Relaxed structures from a DFT study of the reaction GaCl(g) → GaCl* (adsorption of a growth species) on clean AlN(0001)-2×2 with Al adatoms

They can include metastable forms and reference structures, such as a clean host or a free molecule. Learned potentials proposed many of the starting structures, and made any amorphous part.

A slab (Al51B3ClF9GaH9N48), relaxed in r2SCAN+rVV10 with the first 45 atoms held:
122
Lattice="10.7519 0 0 -5.3759 9.3114 0 0 0 27.5" pbc="T T F"
F 3.006 1.156 6
F 8.248 2.026 6
F -0.502 3.026 6
F -2.37 4.259 6
F 2.872 5.129 6
F 4.874 6.13 6
F 3.006 7.363 6
F -2.504 8.233 6
F -0.502 9.234 6
B 3.584 0 6.457
B -1.792 3.104 6.457
B 3.584 6.208 6.457
H 8.96 0 6.987
H 0.896 1.552 6.987
H 6.272 1.552 6.987
H 3.584 3.104 6.987
H 0.896 4.656 6.987
H 6.272 4.656 6.987
H -1.792 6.208 6.987
H -4.48 7.76 6.987
H 0.896 7.76 6.987
N 3.584 0 7.997
N 8.96 0 7.997
N 0.896 1.552 7.997
N 6.272 1.552 7.997
N -1.792 3.104 7.997
N 3.584 3.104 7.997
N 0.896 4.656 7.997
N 6.272 4.656 7.997
N -1.792 6.208 7.997
N 3.584 6.208 7.997
N -4.48 7.76 7.997
N 0.896 7.76 7.997
Al 1.792 0 8.585
Al 7.168 0 8.585
Al -0.896 1.552 8.585
Al 4.48 1.552 8.585
Al 1.792 3.104 8.585
Al 7.168 3.104 8.585
Al -0.896 4.656 8.585
Al 4.48 4.656 8.585
Al -3.584 6.208 8.585
Al 1.792 6.208 8.585
Al -0.896 7.76 8.585
Al 4.48 7.76 8.585
N 1.781 0.003 10.472
N -0.889 1.545 10.473
N 4.483 1.558 10.472
N 1.789 3.1 10.463
N 7.159 3.108 10.467
N -0.892 4.663 10.472
N 4.489 4.65 10.466
N -3.584 6.207 10.463
N 1.783 6.21 10.473
N -0.887 7.751 10.472
N 4.484 7.767 10.472
N 1.79 9.307 10.463
Al 8.959 0.001 11.09
Al 0.895 1.551 11.109
Al 6.278 1.556 11.084
Al 3.584 3.111 11.084
Al 8.956 3.103 11.071
Al 0.897 4.655 11.09
Al 6.272 4.656 11.106
Al -1.794 6.209 11.094
Al 3.585 6.204 11.071
Al -4.478 7.759 11.094
Al 0.896 7.758 11.109
Al -1.795 9.306 11.065
N -1.799 9.299 12.947
N 8.949 0.005 12.964
N 0.895 1.553 13.013
N 6.284 1.554 12.953
N 3.58 3.115 12.953
N 8.952 3.101 12.951
N 0.905 4.649 12.965
N 6.276 4.662 12.993
N -1.798 6.212 12.97
N 3.586 6.2 12.951
N -4.473 7.756 12.97
N 0.897 7.759 13.013
Al 4.481 1.553 13.523
Al 7.171 0.022 13.602
Al 9.828 1.556 13.585
Al 1.809 3.117 13.602
Al 7.169 3.102 13.603
Al -0.897 4.651 13.564
Al 4.478 4.656 13.603
Al -3.58 6.214 13.62
Al 1.809 6.186 13.585
Al -0.915 7.757 13.591
Al 4.476 7.757 13.564
Al -3.577 9.294 13.591
N 4.477 1.545 15.349
N -0.889 4.651 15.397
N 4.473 7.763 15.397
N 7.152 0.019 15.513
N 9.827 1.551 15.485
N 1.816 3.099 15.514
N 7.164 3.096 15.49
N 4.475 4.648 15.49
N -3.569 6.234 15.517
N 1.805 6.182 15.485
N -0.904 7.767 15.505
N -3.574 9.308 15.505
Al 0.873 1.553 15.919
Al 0.908 7.74 15.919
Al 3.609 0.044 16.099
Al 3.632 3.05 16.15
Al 6.29 4.687 16.095
Al 6.202 1.566 16.15
Al -1.794 3.127 16.152
Al 0.878 4.645 16.168
Al -1.771 6.181 16.171
Al 3.605 6.217 16.152
Al 6.238 7.765 16.171
Al 3.583 9.291 16.167
Al -0.879 4.643 17.981
Al 4.46 7.768 17.98
Al 4.367 1.349 18.167
Ga 5.605 3.507 18.175
Cl 4.891 2.289 20.193

A slab (Al51B3ClF9GaH9N48), relaxed in r2SCAN+rVV10 with the first 45 atoms held:
122
Lattice="10.7519 0 0 -5.3759 9.3114 0 0 0 27.5" pbc="T T F"
F 3.006 1.156 6
F 8.248 2.026 6
F -0.502 3.026 6
F -2.37 4.259 6
F 2.872 5.129 6
F 4.874 6.13 6
F 3.006 7.363 6
F -2.504 8.233 6
F -0.502 9.234 6
B 3.584 0 6.457
B -1.792 3.104 6.457
B 3.584 6.208 6.457
H 8.96 0 6.987
H 0.896 1.552 6.987
H 6.272 1.552 6.987
H 3.584 3.104 6.987
H 0.896 4.656 6.987
H 6.272 4.656 6.987
H -1.792 6.208 6.987
H -4.48 7.76 6.987
H 0.896 7.76 6.987
N 3.584 0 7.997
N 8.96 0 7.997
N 0.896 1.552 7.997
N 6.272 1.552 7.997
N -1.792 3.104 7.997
N 3.584 3.104 7.997
N 0.896 4.656 7.997
N 6.272 4.656 7.997
N -1.792 6.208 7.997
N 3.584 6.208 7.997
N -4.48 7.76 7.997
N 0.896 7.76 7.997
Al 1.792 0 8.585
Al 7.168 0 8.585
Al -0.896 1.552 8.585
Al 4.48 1.552 8.585
Al 1.792 3.104 8.585
Al 7.168 3.104 8.585
Al -0.896 4.656 8.585
Al 4.48 4.656 8.585
Al -3.584 6.208 8.585
Al 1.792 6.208 8.585
Al -0.896 7.76 8.585
Al 4.48 7.76 8.585
N 1.781 0.004 10.47
N -0.889 1.546 10.473
N 4.483 1.56 10.472
N 1.788 3.101 10.465
N 7.158 3.109 10.47
N -0.892 4.662 10.472
N 4.489 4.651 10.472
N 1.784 6.208 10.47
N 7.167 6.205 10.467
N -0.887 7.752 10.466
N 4.484 7.766 10.472
N 1.791 9.307 10.46
Al 8.958 0.001 11.09
Al 0.895 1.55 11.11
Al 6.278 1.551 11.084
Al 3.582 3.11 11.084
Al 8.957 3.103 11.071
Al 0.898 4.659 11.094
Al 6.272 4.654 11.11
Al -1.789 6.212 11.09
Al 3.581 6.206 11.075
Al -4.478 7.763 11.09
Al 0.897 7.756 11.106
Al -1.793 9.305 11.064
N -1.794 9.299 12.942
N 8.95 0.002 12.962
N 6.284 1.547 12.953
N 0.895 1.552 13.013
N 3.575 3.116 12.958
N 8.951 3.099 12.954
N 0.903 4.656 12.97
N 6.273 4.658 13.013
N -1.792 6.215 12.962
N 3.579 6.203 12.959
N -4.471 7.764 12.965
N 0.899 7.755 12.993
Al 4.48 1.547 13.523
Al 7.167 0.001 13.609
Al 9.829 1.551 13.586
Al 1.797 3.121 13.596
Al 7.173 3.082 13.596
Al -0.9 4.655 13.564
Al 4.461 4.661 13.591
Al -3.569 6.229 13.591
Al 1.797 6.201 13.614
Al -0.898 7.762 13.603
Al 4.479 7.76 13.564
Al -3.565 9.297 13.596
N 4.476 1.556 15.348
N -0.903 4.65 15.397
N 4.487 7.762 15.397
N 1.817 0.003 15.51
N 7.163 0.007 15.494
N 9.827 1.552 15.485
N 1.801 3.106 15.508
N 7.153 3.083 15.51
N 4.472 4.648 15.505
N -3.571 6.231 15.489
N 1.808 6.18 15.514
N -0.901 7.767 15.49
Al 0.874 1.548 15.919
Al 6.284 4.672 15.919
Al 6.201 1.538 16.15
Al 3.609 3.058 16.099
Al 0.915 7.725 16.094
Al 3.631 0.053 16.15
Al -1.793 3.124 16.168
Al 0.862 4.65 16.171
Al -1.77 6.197 16.152
Al 3.605 6.233 16.171
Al 6.254 7.77 16.167
Al 3.582 9.287 16.152
Al -0.915 4.649 17.98
Al 4.497 7.773 17.98
Al 4.365 1.756 18.169
Ga 0.227 8.909 18.176
Cl 4.894 0.833 20.195

A slab (Al51B3ClF9GaH9N48), relaxed in r2SCAN+rVV10 with the first 45 atoms held:
122
Lattice="10.7519 0 0 -5.3759 9.3114 0 0 0 27.5" pbc="T T F"
F 3.006 1.156 6
F 8.248 2.026 6
F -0.502 3.026 6
F -2.37 4.259 6
F 2.872 5.129 6
F 4.874 6.13 6
F 3.006 7.363 6
F -2.504 8.233 6
F -0.502 9.234 6
B 3.584 0 6.457
B -1.792 3.104 6.457
B 3.584 6.208 6.457
H 8.96 0 6.987
H 0.896 1.552 6.987
H 6.272 1.552 6.987
H 3.584 3.104 6.987
H 0.896 4.656 6.987
H 6.272 4.656 6.987
H -1.792 6.208 6.987
H -4.48 7.76 6.987
H 0.896 7.76 6.987
N 3.584 0 7.997
N 8.96 0 7.997
N 0.896 1.552 7.997
N 6.272 1.552 7.997
N -1.792 3.104 7.997
N 3.584 3.104 7.997
N 0.896 4.656 7.997
N 6.272 4.656 7.997
N -1.792 6.208 7.997
N 3.584 6.208 7.997
N -4.48 7.76 7.997
N 0.896 7.76 7.997
Al 1.792 0 8.585
Al 7.168 0 8.585
Al -0.896 1.552 8.585
Al 4.48 1.552 8.585
Al 1.792 3.104 8.585
Al 7.168 3.104 8.585
Al -0.896 4.656 8.585
Al 4.48 4.656 8.585
Al -3.584 6.208 8.585
Al 1.792 6.208 8.585
Al -0.896 7.76 8.585
Al 4.48 7.76 8.585
N 1.781 0.003 10.466
N -0.891 1.545 10.47
N 4.485 1.559 10.472
N 1.789 3.101 10.46
N 7.16 3.109 10.472
N 4.489 4.65 10.47
N -0.893 4.662 10.472
N 1.783 6.21 10.473
N 7.167 6.205 10.467
N -0.887 7.752 10.47
N 4.483 7.767 10.472
N 1.791 9.307 10.465
Al 8.962 0.004 11.094
Al 0.893 1.55 11.106
Al 6.278 1.553 11.085
Al 3.581 3.109 11.084
Al 8.96 3.1 11.075
Al 0.898 4.654 11.09
Al 6.271 4.655 11.109
Al -1.79 6.211 11.09
Al 3.584 6.205 11.071
Al -4.478 7.764 11.09
Al 0.895 7.757 11.109
Al -1.797 9.307 11.064
N -1.801 9.303 12.942
N 8.957 0.006 12.97
N 0.891 1.553 12.993
N 6.287 1.55 12.958
N 3.573 3.111 12.953
N 8.958 3.097 12.96
N 0.902 4.649 12.962
N 6.273 4.658 13.013
N -1.793 6.218 12.965
N 3.584 6.197 12.954
N -4.474 7.763 12.962
N 0.897 7.759 13.012
Al 4.476 1.55 13.523
Al 1.795 -0.001 13.603
Al 7.18 0.013 13.596
Al 9.847 1.553 13.615
Al 1.793 3.104 13.608
Al 7.182 3.09 13.591
Al 4.458 4.649 13.596
Al -0.895 4.655 13.564
Al -3.573 6.231 13.591
Al 1.805 6.183 13.586
Al -0.918 7.769 13.596
Al 4.481 7.756 13.564
N 4.486 1.551 15.349
N -0.898 4.663 15.397
N 4.478 7.75 15.397
N 7.165 0.009 15.508
N 9.824 1.552 15.514
N 1.8 3.103 15.494
N 7.165 3.093 15.505
N 4.47 4.632 15.51
N -3.57 6.23 15.489
N 1.807 6.183 15.485
N -0.906 7.783 15.509
N -3.575 9.31 15.49
Al 6.28 4.674 15.92
Al 0.904 7.738 15.92
Al 0.858 1.55 16.095
Al 6.221 1.551 16.099
Al 3.606 3.036 16.149
Al 3.606 0.067 16.151
Al -1.78 3.135 16.171
Al 0.875 4.642 16.151
Al -1.774 6.198 16.167
Al 3.601 6.217 16.168
Al 6.251 7.773 16.151
Al 3.596 9.279 16.171
Al -0.893 4.678 17.98
Al 4.483 7.739 17.98
Ga 2.22 1.555 18.18
Al 4.709 1.551 18.165
Cl 3.631 1.548 20.193

A slab (Al51B3ClF9GaH9N48), relaxed in r2SCAN+rVV10 with the first 45 atoms held:
122
Lattice="10.7519 0 0 -5.3759 9.3114 0 0 0 27.5" pbc="T T F"
F 3.006 1.156 6
F 8.248 2.026 6
F -0.502 3.026 6
F -2.37 4.259 6
F 2.872 5.129 6
F 4.874 6.13 6
F 3.006 7.363 6
F -2.504 8.233 6
F -0.502 9.234 6
B 3.584 0 6.457
B -1.792 3.104 6.457
B 3.584 6.208 6.457
H 8.96 0 6.987
H 0.896 1.552 6.987
H 6.272 1.552 6.987
H 3.584 3.104 6.987
H 0.896 4.656 6.987
H 6.272 4.656 6.987
H -1.792 6.208 6.987
H -4.48 7.76 6.987
H 0.896 7.76 6.987
N 3.584 0 7.997
N 8.96 0 7.997
N 0.896 1.552 7.997
N 6.272 1.552 7.997
N -1.792 3.104 7.997
N 3.584 3.104 7.997
N 0.896 4.656 7.997
N 6.272 4.656 7.997
N -1.792 6.208 7.997
N 3.584 6.208 7.997
N -4.48 7.76 7.997
N 0.896 7.76 7.997
Al 1.792 0 8.585
Al 7.168 0 8.585
Al -0.896 1.552 8.585
Al 4.48 1.552 8.585
Al 1.792 3.104 8.585
Al 7.168 3.104 8.585
Al -0.896 4.656 8.585
Al 4.48 4.656 8.585
Al -3.584 6.208 8.585
Al 1.792 6.208 8.585
Al -0.896 7.76 8.585
Al 4.48 7.76 8.585
N 1.782 0.004 10.47
N -0.889 1.546 10.472
N 4.484 1.559 10.472
N 1.788 3.099 10.464
N 7.158 3.107 10.47
N 4.49 4.65 10.47
N -0.893 4.662 10.471
N 1.783 6.21 10.47
N 7.166 6.205 10.465
N -0.888 7.753 10.47
N 4.485 7.767 10.471
N 1.79 9.308 10.463
Al 8.96 0.003 11.088
Al 0.894 1.548 11.111
Al 6.275 1.554 11.089
Al 3.583 3.108 11.084
Al 8.956 3.101 11.072
Al 0.897 4.657 11.088
Al 6.274 4.654 11.111
Al -1.791 6.211 11.088
Al 3.584 6.205 11.068
Al -4.476 7.763 11.092
Al 0.896 7.757 11.107
Al -1.794 9.308 11.069
N 3.583 6.202 12.949
N 8.952 0.005 12.96
N 0.893 1.548 13.012
N 6.279 1.55 12.962
N 3.576 3.115 12.954
N 8.95 3.097 12.956
N 0.902 4.652 12.959
N 6.278 4.657 13.013
N -1.795 6.215 12.96
N -4.469 7.763 12.967
N 0.898 7.758 13.003
N -1.796 9.305 12.952
Al 4.475 1.556 13.547
Al 7.175 0.012 13.598
Al 9.83 1.552 13.593
Al 1.799 3.117 13.594
Al 7.174 3.084 13.609
Al -0.899 4.653 13.56
Al 4.464 4.658 13.588
Al -3.57 6.228 13.598
Al 1.804 6.189 13.589
Al -0.911 7.761 13.592
Al 4.48 7.759 13.56
Al -3.568 9.298 13.609
N 4.466 1.574 15.382
N -0.902 4.653 15.388
N 4.483 7.762 15.389
N 1.816 0 15.527
N 7.165 0.01 15.496
N 9.823 1.551 15.495
N 1.798 3.106 15.492
N 7.155 3.083 15.527
N 4.473 4.651 15.489
N -3.568 6.234 15.499
N 1.805 6.184 15.488
N -0.905 7.767 15.492
Al 0.874 1.555 15.923
Al 6.278 4.675 15.923
Al 0.902 7.745 15.943
Al 3.639 0.053 16.172
Al 6.197 1.531 16.171
Al -1.783 3.135 16.176
Al 3.6 3.075 16.153
Al 0.865 4.649 16.163
Al -1.765 6.184 16.164
Al 3.604 6.23 16.163
Al 6.239 7.767 16.176
Al 3.59 9.276 16.164
Al -0.871 4.659 17.993
Al 4.465 7.74 17.993
Al 4.856 0.904 18.408
Ga 3.692 2.909 18.772
Cl 2.843 4.365 20.122

A slab (Al51B3ClF9GaH9N48), relaxed in r2SCAN+rVV10 with the first 45 atoms held:
122
Lattice="10.7519 0 0 -5.3759 9.3114 0 0 0 27.5" pbc="T T F"
F 3.006 1.156 6
F 8.248 2.026 6
F -0.502 3.026 6
F -2.37 4.259 6
F 2.872 5.129 6
F 4.874 6.13 6
F 3.006 7.363 6
F -2.504 8.233 6
F -0.502 9.234 6
B 3.584 0 6.457
B -1.792 3.104 6.457
B 3.584 6.208 6.457
H 8.96 0 6.987
H 0.896 1.552 6.987
H 6.272 1.552 6.987
H 3.584 3.104 6.987
H 0.896 4.656 6.987
H 6.272 4.656 6.987
H -1.792 6.208 6.987
H -4.48 7.76 6.987
H 0.896 7.76 6.987
N 3.584 0 7.997
N 8.96 0 7.997
N 0.896 1.552 7.997
N 6.272 1.552 7.997
N -1.792 3.104 7.997
N 3.584 3.104 7.997
N 0.896 4.656 7.997
N 6.272 4.656 7.997
N -1.792 6.208 7.997
N 3.584 6.208 7.997
N -4.48 7.76 7.997
N 0.896 7.76 7.997
Al 1.792 0 8.585
Al 7.168 0 8.585
Al -0.896 1.552 8.585
Al 4.48 1.552 8.585
Al 1.792 3.104 8.585
Al 7.168 3.104 8.585
Al -0.896 4.656 8.585
Al 4.48 4.656 8.585
Al -3.584 6.208 8.585
Al 1.792 6.208 8.585
Al -0.896 7.76 8.585
Al 4.48 7.76 8.585
N 1.782 0.005 10.471
N -0.89 1.543 10.475
N 4.484 1.558 10.473
N 1.785 3.102 10.464
N 7.158 3.106 10.467
N -0.891 4.662 10.473
N 4.487 4.654 10.469
N -3.583 6.207 10.465
N 1.781 6.21 10.471
N -0.884 7.751 10.468
N 4.483 7.767 10.473
N 1.791 9.305 10.46
Al 8.954 -0.001 11.096
Al 6.281 1.548 11.084
Al 0.894 1.551 11.109
Al 3.581 3.112 11.076
Al 8.957 3.102 11.068
Al 0.899 4.661 11.098
Al 6.273 4.655 11.1
Al -1.786 6.212 11.091
Al 3.577 6.209 11.074
Al -4.478 7.763 11.089
Al 0.898 7.758 11.116
Al -1.792 9.301 11.066
N 3.573 3.121 12.944
N 8.95 3.096 12.948
N -1.792 9.291 12.947
N 6.287 1.541 12.953
N 0.896 1.553 13.015
N 0.905 4.659 12.976
N 6.275 4.658 12.992
N -1.787 6.214 12.964
N 3.573 6.208 12.957
N -4.469 7.764 12.964
N 0.9 7.76 13.011
N 3.566 9.31 12.971
Al 4.479 1.554 13.499
Al 7.163 0.005 13.645
Al 9.825 1.547 13.579
Al 1.802 3.123 13.598
Al 7.168 3.085 13.588
Al -0.901 4.648 13.562
Al 4.466 4.667 13.57
Al -3.568 6.221 13.585
Al 1.796 6.204 13.633
Al -0.895 7.753 13.618
Al 4.481 7.758 13.563
Al -3.564 9.298 13.592
N 4.461 1.569 15.321
N -0.907 4.629 15.392
N 4.5 7.758 15.396
N 1.828 0.012 15.515
N 9.823 1.535 15.476
N 1.808 3.105 15.517
N 7.141 3.083 15.489
N 4.472 4.664 15.464
N -3.563 6.222 15.475
N 1.796 6.195 15.54
N -0.894 7.758 15.523
N 7.15 0.015 15.555
Al 0.865 1.554 15.903
Al 6.276 4.671 15.947
Al 3.649 0.064 16.093
Al 3.631 3.077 16.084
Al 8.94 3.099 16.146
Al 0.902 7.748 16.133
Al 6.158 1.57 16.176
Al 0.851 4.645 16.18
Al -1.775 6.168 16.159
Al 3.612 6.23 16.157
Al -4.472 7.759 16.153
Al 3.594 9.272 16.165
Al -0.954 4.587 17.972
Al 4.562 7.745 17.973
Ga 4.874 0.406 18.414
Cl 0.866 7.806 18.432
Al 4.638 2.697 18.511
